Relaxed structures: Zn0.375Cd0.625Se/Zn0.25Cd0.1875Mg0.5625Se on InP(001)

Each layer is strained to the substrate's lattice, and an alloy is one quasirandom cell.

A superlattice of the two layers (Cd20Mg12Se48Zn16), relaxed in r2SCAN:
96
Lattice="8.3226 0 0 0 8.3226 0 0 0 35.7564" pbc="T T T"
Zn 0.033 0.078 0.803
Cd 4.144 0.059 0.829
Cd 0.025 4.106 0.781
Cd 4.136 4.09 0.799
Se 1.96 0.124 2.315
Se 6.371 0.138 2.252
Se 2.075 4.038 2.437
Se 6.246 4.033 2.376
Zn 2.04 2.045 3.849
Zn 6.283 2.047 3.817
Cd 2.035 6.28 3.808
Cd 6.293 6.284 3.757
Se 4.17 1.95 5.138
Se 8.314 2.073 5.268
Se 4.178 6.341 5.311
Se 8.309 6.233 5.44
Zn 4.168 0.028 6.681
Zn 8.319 0.03 6.693
Cd 4.165 4.096 6.7
Zn 8.316 4.114 6.702
Se 2.083 0.009 8.025
Se 6.242 0.01 8.034
Se 1.959 4.153 8.159
Se 6.361 4.153 8.167
Cd 2.029 2.032 9.71
Cd 6.293 2.032 9.712
Cd 2.03 6.29 9.718
Cd 6.292 6.291 9.721
Se 4.162 2.082 11.232
Se 4.162 6.229 11.28
Se 8.32 1.959 11.383
Se 8.321 6.362 11.432
Cd 4.169 0.019 12.857
Zn 8.315 0.029 12.886
Cd 4.171 4.128 12.877
Cd 8.316 4.136 12.872
Se 1.979 0.103 14.328
Se 6.344 0.094 14.359
Se 2.081 4.052 14.479
Se 6.244 4.06 14.507
Zn 2.061 2.025 15.866
Zn 6.265 2.027 15.89
Cd 2.06 6.294 15.863
Cd 6.27 6.292 15.922
Se 4.15 1.995 17.216
Se 0.016 2.015 17.27
Se 0.034 6.295 17.529
Se 4.138 6.304 17.47
Mg 4.128 4.083 18.745
Zn 0.035 0.069 18.787
Zn 4.129 0.066 18.756
Mg 0.047 4.083 18.811
Se 6.234 0.045 20.058
Se 2.093 0.101 20.195
Se 6.226 4.129 20.162
Se 2.115 4.074 20.316
Zn 2.106 2.049 21.723
Mg 2.095 6.28 21.651
Cd 6.216 6.283 21.676
Cd 6.227 2.048 21.761
Se 0.122 2.079 23.189
Se 0.061 6.242 23.18
Se 4.092 6.303 23.244
Se 4.049 2.022 23.252
Mg 0.027 8.316 24.647
Mg 0.035 4.168 24.668
Mg 4.128 4.17 24.68
Zn 4.124 8.32 24.657
Se 6.179 8.277 26.026
Se 6.243 4.227 26.117
Se 2.131 8.315 26.11
Se 2.079 4.165 26.206
Mg 2.098 2.042 27.625
Cd 6.219 2.054 27.633
Mg 2.096 6.278 27.644
Mg 6.217 6.288 27.651
Se 0.009 6.306 29.118
Se 0.058 2.026 29.155
Se 4.096 2.04 29.205
Se 4.142 6.289 29.169
Zn 0.033 0 30.544
Mg 0.037 4.172 30.563
Mg 4.116 4.171 30.632
Zn 4.124 8.322 30.573
Se 6.249 8.304 31.839
Se 2.068 0.03 31.993
Se 6.265 4.188 31.981
Se 2.044 4.135 32.145
Zn 2.05 2.038 33.45
Cd 6.274 2.035 33.482
Mg 2.044 6.288 33.555
Cd 6.274 6.297 33.554
Se 4.046 2.063 34.876
Se 0.117 1.963 34.983
Se 4.107 6.246 35.048
Se 0.051 6.374 35.162
